Relaxed surfaces of Sc5PTe4 (R-3m)

Miller indices refer to the conventional cell with roughly a = 4.0 Å, c = 51.6 Å. A slab's termination, or an adsorbate's site, needn't be the most stable one. Unless it was free, the lattice is the bulk crystal's, which may come from another functional.

A (1 0 -1 10) slab (4 P, 20 Sc and 16 Te atoms), relaxed in r2SCAN+rVV10 with the first 20 atoms held:
40
Lattice="4.0195 0 0 0 20.5794 0 0 0 23.9945" pbc="T T F"
Sc 2.01 15.416 10.325
Te 0 8.939 10.532
Sc 2.01 11.031 10.509
Te 0 13.148 10.469
Sc 2.01 2.65 10.611
Te 0 4.742 10.587
Sc 2.01 6.84 10.56
P 0 17.13 10.56
Te 0 0.533 10.651
Sc 2.01 18.844 10.795
Sc 0 17.379 13.2
Te 2.01 15.11 13.344
Sc 0 8.803 13.435
Te 2.01 10.901 13.407
Sc 0 12.994 13.384
P 2.01 19.093 13.435
Te 2.01 2.496 13.526
Sc 0 4.612 13.486
Te 2.01 6.705 13.462
Sc 0 0.227 13.67
Te 2.01 2.727 7.446
Te 2.01 6.94 7.402
Te 2.01 11.198 7.407
Te 2.01 19.16 7.525
Sc 0 13.578 7.733
P 2.01 15.249 7.66
Sc 0 9.065 7.79
Sc 0 0.656 7.907
Sc 0 4.83 7.856
Sc 0 16.973 8.031
Sc 2.01 19.249 15.963
Sc 2.01 10.814 16.138
Sc 2.01 14.987 16.087
Sc 2.01 6.578 16.205
P 0 0.394 16.335
Sc 2.01 2.065 16.262
Te 0 12.916 16.548
Te 0 17.062 16.469
Te 0 4.445 16.588
Te 0 8.704 16.593

A (1 0 -1 13) slab (8 P, 40 Sc and 32 Te atoms), relaxed in r2SCAN+rVV10 with the first 30 atoms held:
80
Lattice="4.0195 0 0 0 45.4494 0 0 0 25.3464" pbc="T T F"
Sc 0 6.079 10.791
Sc 2.01 28.804 10.791
Te 2.01 4.007 11.079
Te 0 26.731 11.079
Sc 0 1.929 11.371
Sc 2.01 24.653 11.371
Te 0 22.575 11.664
Te 2.01 45.3 11.664
Sc 2.01 20.503 11.952
Sc 0 43.228 11.952
Te 0 18.408 12.26
Te 2.01 41.133 12.26
Sc 2.01 12.717 12.657
P 0 14.446 12.673
Sc 2.01 16.176 12.689
Sc 0 35.441 12.657
P 2.01 37.171 12.673
Sc 0 38.901 12.689
Te 0 10.485 13.087
Te 2.01 33.209 13.087
Sc 2.01 8.39 13.394
Sc 0 31.115 13.394
Te 0 6.317 13.682
Te 2.01 29.042 13.682
Sc 2.01 4.239 13.975
Sc 0 26.964 13.975
Te 0 2.161 14.268
Te 2.01 24.886 14.268
Sc 2.01 0.089 14.556
Sc 0 22.814 14.556
P 2.01 32.567 7.477
Te 2.01 28.558 7.711
Sc 0 34.145 7.727
Sc 0 30.884 7.814
Te 0 5.532 7.867
Te 2.01 24.339 8.23
Te 0 1.425 8.259
Sc 0 26.505 8.35
Sc 2.01 3.609 8.352
Te 2.01 20.166 8.802
Te 0 42.776 8.819
Sc 0 22.3 8.946
Sc 2.01 44.858 8.968
Te 0 38.72 9.332
Te 2.01 16.069 9.404
Sc 0 18.165 9.525
Sc 2.01 40.796 9.538
P 2.01 12.213 10.033
Sc 2.01 33.221 10.141
P 0 34.948 10.12
Sc 0 13.959 10.185
Sc 2.01 36.687 10.177
Sc 0 10.557 10.324
Te 2.01 8.218 10.383
Te 0 30.925 10.583
Te 2.01 20.692 14.763
Sc 2.01 41.061 15.023
Te 0 43.399 14.963
Sc 0 14.93 15.169
P 2.01 16.67 15.226
Sc 0 18.397 15.205
Sc 2.01 37.658 15.161
P 0 39.404 15.314
Sc 0 10.821 15.808
Sc 2.01 33.452 15.821
Te 0 35.548 15.942
Te 2.01 12.897 16.014
Sc 0 6.759 16.378
Sc 2.01 29.318 16.4
Te 2.01 8.841 16.527
Te 0 31.451 16.544
Sc 0 2.559 16.995
Sc 2.01 25.113 16.997
Te 2.01 4.743 17.087
Te 0 27.279 17.116
Te 2.01 0.636 17.479
Sc 2.01 20.734 17.533
Sc 2.01 17.473 17.619
Te 0 23.06 17.636
P 0 19.051 17.869

A (10-17) slab (8 P, 40 Sc and 32 Te atoms), relaxed in r2SCAN+rVV10 with the first 28 atoms held:
80
Lattice="8.0391 0 0 -2.0098 18.8373 0 0 0 27.4632" pbc="T T F"
Sc 2.01 2.648 11.473
Sc 6.029 2.648 11.473
Te 0 4.746 11.756
Te 4.02 4.746 11.756
Sc 2.01 7.01 11.96
Sc 6.029 7.01 11.96
P 0 8.668 12.454
P 4.02 8.668 12.454
Sc 2.01 10.326 12.948
Sc 6.029 10.326 12.948
Te 0 12.59 13.152
Te 4.02 12.59 13.152
Sc 2.01 14.688 13.435
Sc 6.029 14.688 13.435
Te 0 16.759 13.732
Te 4.02 16.759 13.732
Sc 0 0 14.025
Sc 4.02 0 14.025
Te 2.01 2.078 14.318
Te 6.029 2.078 14.318
Sc 0 4.149 14.614
Sc 4.02 4.149 14.614
Te 2.01 6.247 14.897
Te 6.029 6.247 14.897
Sc 0 8.511 15.101
Sc 4.02 8.511 15.101
P 2.01 10.169 15.595
P 6.029 10.169 15.595
Te 0.001 13.998 7.121
Te 4.02 17.871 7.407
Te 0 18.463 7.358
Sc -1.629 16.21 7.933
Sc 1.63 16.21 7.933
Sc 4.192 1.108 8.504
Sc 7.867 1.108 8.504
Te 2.01 3.288 8.515
Te 6.03 3.367 8.452
Sc 0.023 5.583 9.115
Sc 3.997 5.584 9.116
P 6.027 7.24 9.308
P 2.012 7.259 9.305
Te 1.989 11.093 9.791
Te 6.05 11.097 9.792
Sc -0.006 8.892 9.927
Sc 4.026 8.905 9.928
Sc 0.003 13.253 9.924
Sc -0.001 17.409 10.304
Sc 4.016 12.989 10.425
Sc 4.022 17.49 10.352
Te 2.073 15.226 10.569
Te 5.966 15.223 10.567
Te 0.02 0.531 11.226
Te 3.999 0.53 11.226
Sc 0.001 11.839 16.017
Sc 4.018 11.846 16.013
Te 2.026 14.134 16.215
Te 6.012 14.131 16.215
Sc -0.005 16.172 16.761
Sc 4.022 16.222 16.886
Te -1.944 18.36 16.873
Te 1.944 18.356 16.872
Sc 2.012 1.741 17.025
Sc 6.027 1.487 17.394
Sc 2.004 5.724 17.599
Sc 6.036 5.751 17.598
Te -0.019 3.654 17.721
Te 4.04 3.66 17.719
Sc 2.027 9.941 18.103
Sc 6.012 9.937 18.104
Te 0.008 7.726 18.287
Te 4.012 7.713 18.289
P -0.001 11.562 18.685
P 4.021 11.574 18.655
Sc 1.965 13.249 18.86
Sc 6.075 13.249 18.861
Sc 2.407 17.28 19.427
Sc 5.633 17.28 19.426
Te 0 15.572 19.705
Te 4.02 15.023 19.93
Te 6.029 0.651 20.252

A (1 0 -1 13) slab (4 P, 20 Sc and 16 Te atoms), relaxed in r2SCAN+rVV10 with the first 15 atoms held:
40
Lattice="4.0195 0 0 -2.0098 22.7247 0 0 0 24.9169" pbc="T T F"
Te 2.01 2.078 10.649
Sc 0 0 10.942
Te 0 20.647 11.235
Sc 2.01 18.574 11.523
Te 0 16.48 11.83
Sc 2.01 10.788 12.228
P 0 12.518 12.244
Sc 2.01 14.248 12.26
Te 0 8.556 12.657
Sc 2.01 6.461 12.965
Te 0 4.389 13.253
Sc 2.01 2.311 13.545
Te 0 0.233 13.838
Sc 0 20.885 14.126
Te 2.01 18.79 14.434
Te 0 3.614 7.399
Te 2.01 22.235 7.831
Sc 2.01 1.694 7.92
Te 2.01 18.137 8.375
Sc 0 20.215 8.543
Te 2.01 14.098 8.97
Sc 0 16.175 9.105
P 2.01 10.286 9.605
Sc 0 12.021 9.757
Te 2.01 6.333 9.922
Sc 0 8.638 9.894
Sc 0 4.243 10.275
Sc 0 12.978 14.744
P 2.01 14.726 14.804
Sc 0 16.462 14.79
Sc 0 8.808 15.387
Te 2.01 10.91 15.57
Sc 0 4.673 15.976
Te 2.01 6.799 16.102
Sc 0 0.473 16.565
Te 2.01 2.632 16.691
Sc 2.01 15.521 17.202
Sc 2.01 18.784 17.193
Te 0 21.14 17.225
P 0 17.097 17.478

A (1 0 -1 16) slab (5 P, 25 Sc and 20 Te atoms), relaxed in r2SCAN+rVV10 with the first 18 atoms held:
50
Lattice="4.0195 0 0 0 25.1704 0 0 0 27.3615" pbc="T T F"
Sc 2.01 10.863 11.493
Te 2.01 23.134 11.836
Te 0 8.687 12.151
Sc 0 21.102 12.337
Sc 2.01 6.636 12.674
Te 2.01 19.051 12.86
Te 0 4.604 13.175
Sc 0 16.875 13.518
Sc 2.01 2.568 13.681
P 2.01 15.153 13.681
Sc 0 13.431 13.844
Te 0 0.531 14.187
Te 2.01 11.255 14.502
Sc 2.01 23.67 14.688
Sc 0 9.203 15.024
Te 0 21.618 15.21
Te 2.01 7.172 15.525
Sc 2.01 19.443 15.868
Te 0 3.139 7.368
Te 0 24.272 8.006
Sc 2.01 1.271 8.172
P 2.01 10.042 8.9
Sc 0 11.639 9.044
Sc 2.01 22.506 9.157
Te 0 20.354 9.281
Sc 0 8.399 9.387
Te 2.01 6.123 9.684
Sc 0 4.014 10.07
Te 0 16.347 10.194
Sc 2.01 18.446 10.179
Te 2.01 1.982 10.881
Sc 0 24.988 10.931
Sc 2.01 14.376 11.244
P 0 12.636 11.37
P 0 17.67 15.992
Sc 2.01 15.929 16.117
Sc 0 5.318 16.43
Te 2.01 3.153 16.48
Sc 2.01 11.86 17.182
Te 0 13.959 17.168
Sc 0 1.121 17.291
Te 2.01 24.183 17.678
Sc 0 21.907 17.975
Te 0 9.951 18.08
Sc 2.01 7.8 18.204
Sc 0 18.667 18.317
P 2.01 20.263 18.461
Sc 2.01 3.864 19.189
Te 0 6.033 19.355
Te 0 1.996 19.994

A (10-17) slab (8 P, 40 Sc and 32 Te atoms), relaxed in r2SCAN+rVV10 with the first 30 atoms held:
80
Lattice="8.0391 0 0 -2.0098 18.8373 0 0 0 27.4632" pbc="T T F"
Sc 0 11.333 11.463
Sc 4.02 11.333 11.463
Te 2.01 13.411 11.756
Te 6.029 13.411 11.756
Sc 0 15.482 12.052
Sc 4.02 15.482 12.052
Te 2.01 17.58 12.336
Te 6.029 17.58 12.336
Sc 2.01 1.006 12.54
Sc 6.029 1.006 12.54
P 0 2.664 13.034
P 4.02 2.664 13.034
Sc 2.01 4.322 13.527
Sc 6.029 4.322 13.527
Te 0 6.586 13.732
Te 4.02 6.586 13.732
Sc 2.01 8.684 14.015
Sc 6.029 8.684 14.015
Te 0 10.756 14.311
Te 4.02 10.756 14.311
Sc 2.01 12.833 14.604
Sc 6.029 12.833 14.604
Te 0 14.911 14.897
Te 4.02 14.911 14.897
Sc 2.01 16.983 15.193
Sc 6.029 16.983 15.193
Te 2.01 0.244 15.477
Te 6.029 0.244 15.477
Sc 0 2.507 15.681
Sc 4.02 2.507 15.681
Te 4.02 3.76 7.267
Te 4.019 8.229 7.353
Te 0 7.585 7.454
Sc 2.412 5.972 7.957
Sc 5.626 5.972 7.957
Te -0.001 11.952 8.344
Te 4.02 11.871 8.444
Sc 1.837 9.69 8.497
Sc 6.201 9.69 8.497
Te 0.002 16.092 9.022
Te 4.017 16.12 9.003
Sc 2.039 13.938 9.068
Sc 6 13.944 9.069
Sc 2.009 18.388 9.681
Sc 6.03 18.378 9.685
P 2 1.208 9.888
P 6.039 1.207 9.889
Sc 4.021 2.908 10.276
Sc 4.019 7.276 10.316
Sc 0.002 7.324 10.417
Sc -0.001 2.827 10.499
Te 1.963 5.12 10.611
Te 6.076 5.122 10.612
Te 2.031 9.225 11.234
Te 6.009 9.223 11.233
P 2.016 4.145 16.083
P 6.023 4.145 16.083
Sc 0 5.807 16.563
Sc 4.018 5.809 16.597
Te 2.058 8.18 16.837
Te 5.981 8.176 16.836
Sc 4.024 10.408 17.028
Sc -0.004 10.162 17.501
Sc 4.013 14.443 17.59
Sc 0.007 14.458 17.591
Te 1.993 12.331 17.714
Te 6.047 12.337 17.71
Sc -0.027 18.527 18.163
Sc 4.046 18.533 18.163
Te 2.015 16.449 18.321
Te 6.025 16.424 18.328
Sc 2.087 3.845 18.592
Sc 5.951 3.843 18.592
Te 0.002 1.686 18.834
Te 4.017 1.635 18.874
P -0.001 5.338 19.19
P 4.019 5.598 19.292
Sc 1.807 7.043 19.395
Sc 6.23 7.043 19.396
Te -0.001 9.171 20.238

A (10-17) slab (8 P, 40 Sc and 32 Te atoms), relaxed in r2SCAN+rVV10 with the first 30 atoms held:
80
Lattice="8.0391 0 0 -2.0098 18.8373 0 0 0 27.4632" pbc="T T F"
Te 0 7.748 11.463
Te 4.02 7.748 11.463
Sc 2.01 10.012 11.667
Sc 6.029 10.012 11.667
P 0 11.67 12.161
P 4.02 11.67 12.161
Sc 2.01 13.328 12.655
Sc 6.029 13.328 12.655
Te 0 15.592 12.859
Te 4.02 15.592 12.859
Sc 2.01 17.69 13.143
Sc 6.029 17.69 13.143
Te 2.01 0.924 13.439
Te 6.029 0.924 13.439
Sc 0 3.002 13.732
Sc 4.02 3.002 13.732
Te 2.01 5.08 14.025
Te 6.029 5.08 14.025
Sc 0 7.151 14.321
Sc 4.02 7.151 14.321
Te 2.01 9.249 14.604
Te 6.029 9.249 14.604
Sc 0 11.513 14.808
Sc 4.02 11.513 14.808
P 2.01 13.171 15.302
P 6.029 13.171 15.302
Sc 0 14.829 15.796
Sc 4.02 14.829 15.796
Te 2.01 17.093 16
Te 6.029 17.093 16
Te 2.119 2.366 7.403
Te 5.92 2.364 7.404
Sc 0.001 0.715 7.775
Te 1.992 6.441 8.023
Te 6.048 6.443 8.025
Sc -0.001 4.236 8.237
Sc 4.021 4.355 8.265
Sc 0.004 8.596 8.826
Sc 4.016 8.595 8.82
P 2.013 10.274 9.02
P 6.026 10.266 9.014
Te 2.01 14.083 9.396
Te 6.029 14.13 9.423
Sc -0.015 11.899 9.639
Sc 4.034 11.9 9.638
Sc 0.055 16.038 10.148
Sc 3.963 16.04 10.149
Te 2.009 18.224 10.103
Te 6.029 18.102 10.188
Sc 1.876 1.54 10.277
Sc 6.164 1.54 10.278
Te 4.02 3.492 10.919
Sc 2.02 5.665 10.941
Sc 6.019 5.665 10.942
Te 0 3.624 10.962
Sc 1.999 0.339 16.522
Sc 6.04 0.339 16.521
Te 4.019 2.38 16.502
Te 0 2.511 16.544
Sc 2.144 4.464 17.187
Sc 5.895 4.464 17.186
Te 4.02 6.739 17.275
Sc 1.954 8.803 17.316
Sc 6.086 8.802 17.314
Te 0 6.618 17.361
Sc 2.024 12.942 17.824
Sc 6.015 12.941 17.825
Te 4.02 10.711 18.04
Te 0 10.758 18.067
P -0.003 14.567 18.444
P 4.022 14.575 18.449
Sc 2.006 16.246 18.637
Sc 6.033 16.246 18.644
Sc -0.001 1.649 19.198
Sc 4.02 1.768 19.227
Te 0.017 18.4 19.441
Te 4.001 18.399 19.438
Sc 4.018 5.289 19.688
Te 1.9 3.637 20.06
Te 6.138 3.64 20.06

A (10-17) slab (4 P, 20 Sc and 16 Te atoms), relaxed in r2SCAN+rVV10 with the first 15 atoms held:
40
Lattice="4.0195 0 0 -2.0098 18.8373 0 0 0 27.259" pbc="T T F"
Sc 0 11.333 11.463
Te 2.01 13.411 11.756
Sc 0 15.482 12.052
Te 2.01 17.58 12.336
Sc 2.01 1.006 12.54
P 0 2.664 13.034
Sc 2.01 4.322 13.527
Te 0 6.586 13.732
Sc 2.01 8.684 14.015
Te 0 10.756 14.311
Sc 2.01 12.833 14.604
Te 0 14.911 14.897
Sc 2.01 16.983 15.193
Te 2.01 0.244 15.477
Sc 0 2.507 15.681
Te 0 3.636 7.389
Te 0 7.75 7.688
Sc 2.01 5.53 7.918
Te 0 11.879 8.389
Sc 2.01 9.709 8.537
Te 0 16.088 9.009
Sc 2.01 13.929 9.063
Sc 2.01 18.367 9.676
P 2.01 1.179 9.913
Sc 0 2.876 10.302
Te 2.01 5.146 10.679
Sc 0 7.291 10.669
Te 2.01 9.257 11.254
P 2.01 4.14 16.075
Sc 0 5.803 16.6
Te 2.01 8.208 16.871
Sc 0 10.359 17.071
Sc 0 14.44 17.585
Te 2.01 12.332 17.766
Sc 0 18.516 18.161
Te 2.01 16.424 18.322
Sc 2.01 3.796 18.577
Te 0 1.637 18.86
P 0 5.426 19.262
Sc 2.01 6.933 19.343

A (1 0 -1 19) slab (10 P, 50 Sc and 40 Te atoms), relaxed in r2SCAN+rVV10 with the first 38 atoms held:
100
Lattice="8.0391 0 0 -2.0098 27.8374 0 0 0 25.5268" pbc="T T F"
Sc 2.01 16.352 10.946
Sc 6.029 16.352 10.946
Sc 0 26.626 10.922
Sc 4.02 26.626 10.922
Te 2.01 7.5 11.024
Te 6.029 7.5 11.024
Te 2.01 24.625 11.616
Te 6.029 24.625 11.616
Sc 0 5.514 11.701
Sc 4.02 5.514 11.701
Te 0 14.239 11.785
Te 4.02 14.239 11.785
Te 2.01 3.527 12.377
Te 6.029 3.527 12.377
Sc 2.01 12.239 12.479
Sc 6.029 12.239 12.479
Sc 0 22.513 12.456
Sc 4.02 22.513 12.456
P 2.01 20.811 12.763
P 6.029 20.811 12.763
Sc 0 1.545 13.048
Sc 4.02 1.545 13.048
Te 0 10.257 13.15
Te 4.02 10.257 13.15
Sc 0 19.109 13.071
Sc 4.02 19.109 13.071
Te 0 27.382 13.742
Te 4.02 27.382 13.742
Sc 2.01 8.271 13.826
Sc 6.029 8.271 13.826
Te 2.01 16.996 13.911
Te 6.029 16.996 13.911
Te 0 6.284 14.502
Te 4.02 6.284 14.502
Sc 0 14.996 14.604
Sc 4.02 14.996 14.604
Sc 2.01 25.27 14.581
Sc 6.029 25.27 14.581
Te -0.002 8.437 7.505
Te 4.02 8.434 7.509
Sc 6.03 27.266 7.93
Te 0.088 25.53 8.025
Te 3.933 25.53 8.025
Sc 6.031 6.647 8.405
Sc 2.006 6.651 8.405
P 2.01 15.346 8.421
P 6.029 15.362 8.42
Sc 0.011 16.961 8.434
Sc 4.009 16.961 8.434
Te 0.001 4.512 8.688
Te 4.018 4.496 8.691
Sc 2.01 23.659 9.046
Sc 6.03 23.745 8.997
Sc -0.014 13.755 9.053
Sc 4.033 13.755 9.053
Te -0.017 21.63 9.181
Te 4.037 21.63 9.18
Te 2.01 11.528 9.521
Te 6.029 11.531 9.518
Sc 1.987 2.677 9.747
Sc 6.051 2.678 9.746
Te 4.02 0.676 10.101
Sc -0.005 9.517 10.205
Sc 4.024 9.516 10.207
Te -0.001 0.721 10.331
Sc 2.01 19.812 10.398
Sc 6.029 19.803 10.406
P 0.002 18.092 10.692
P 4.017 18.092 10.692
P -0.002 23.53 14.835
P 4.022 23.53 14.835
Sc 2.01 21.819 15.121
Sc 6.029 21.809 15.128
Te 2.011 13.064 15.195
Sc 2.015 4.268 15.322
Sc 6.025 4.268 15.32
Te 6.029 13.108 15.426
Sc 0.023 11.107 15.78
Sc 3.998 11.107 15.781
Te 0 2.257 16.006
Te 4.02 2.253 16.009
Te 0.017 19.992 16.346
Te 4.002 19.992 16.346
Sc 2.024 0.029 16.474
Sc 6.015 0.03 16.474
Sc 2.01 17.877 16.53
Sc 6.029 17.962 16.481
Te 2.009 9.272 16.839
Te 6.031 9.288 16.836
Sc 0.004 7.133 17.121
Sc 4.017 7.138 17.122
Sc -0.011 24.66 17.093
Sc 4.03 24.66 17.093
P 2.01 26.259 17.107
P 6.029 26.276 17.105
Te -0.088 16.092 17.502
Te 4.106 16.092 17.502
Sc 2.009 14.356 17.597
Te 2.012 5.347 18.022
Te 6.028 5.35 18.018
